Computed properties of V5Te2 (I4/mmm)

V5Te2 was modelled from Nb5Se2 (I4/mmm; itself a constructed crystal) by replacing Nb by V, then replacing Se by Te.

Method
Our DFT code relaxed the cell in r2SCAN+D3(BJ), with our DFT code's soft PAW datasets, plane waves to 500 eV, Gaussian smearing of 0.1 eV. That geometry also served for optB88-vdW (VASP). A copy was also relaxed with the hybrid HSE06+D3(BJ) (our DFT code) and rVV10 (our DFT code).

Computing times, on virtual CPUs of a shared AMD EPYC server
Method | k-points | One run
r2SCAN+D3(BJ) (our DFT code) | 11×11×11 | 89 s on 1 CPU
r2SCAN+D3(BJ) (VASP) | 11×11×11 | not given
rVV10 (our DFT code) | 11×11×11 | 60 s on 1 CPU
optB88-vdW (VASP) | 11×11×11 | not given
r2SCAN+SOC (our DFT code) | 11×11×11 | 2.2 min on 2 CPUs
HSE06+D3(BJ) (our DFT code) | 9×9×9 | 61 s on 12 CPUs
PBEsol+DMFT (w2dynamics) | 12×12×12 | not given
One run is the wall time to compute the 7-atom cell from scratch, at fixed geometry with those k-points, plus any analysis of its bands, orbitals and charges, which differs between methods. DMFT's k-points and times are for primitive cells, which can have fewer atoms, and one run covers its bands and all the iterations of its loop.

HSE06+D3(BJ) (our DFT code): In tests on layered crystals, this functional made a layer's own lattice about 1% too small, and put the layers about 3% too close. HSE06+D3(BJ) tends to make a metal's bands too wide and its moments too large, so a GGA is often nearer to measurement. The density of states is a broadened average over interpolated bands, and can be 20% or more from the value at the Fermi level itself.

Structure
The crystal is tetragonal (I4/mmm). Its primitive cell in extended XYZ format, in Å:
7
Lattice="0 0 3.1888 -3.1888 0 0 1.5944 -11.7746 1.5944" pbc="T T T"
Te -1.594 -4.245 1.594
Te 0 -7.529 3.189
V 0 0 0
V -1.594 -9.079 1.594
V 0 -2.695 3.189
V -1.594 -1.383 1.594
V 0 -10.392 3.189

Properties
Property | r2SCAN+D3(BJ) | HSE06+D3(BJ) | rVV10 | optB88-vdW
Formation energy (eV/atom) | −0.137 | −0.195 | −0.063 | n/a
Volume per atom (Å³) | 17.10 | 15.77 | 18.02 | n/a
Bulk modulus (GPa) | n/a | 118 | 72 | n/a
Density of states at E_F (states/eV per atom) | 0.90 | 0.56 | 1.02 | 1.01
Shear modulus (GPa) | n/a | n/a | 31 | n/a
Highest phonon at Γ (cm⁻¹) | n/a | n/a | 296 | n/a

It has no band gap in r2SCAN+D3(BJ), and the states at the Fermi level are mainly V d. It has none in HSE06+D3(BJ) either. Dynamical mean-field theory (PBEsol+DMFT in w2dynamics; U = 4.9 eV and J = 0.64 eV on V d; a static U of 2 eV on Te p) describes the paramagnet at 600 K. Such results depend on U and J, and some true Mott insulators stay metals. The paramagnet is a Fermi liquid. It has a mass enhancement of 1.3 and no large unscreened d moment.

Stability
At 0 K, rVV10 finds no imaginary vibration at the zone centre.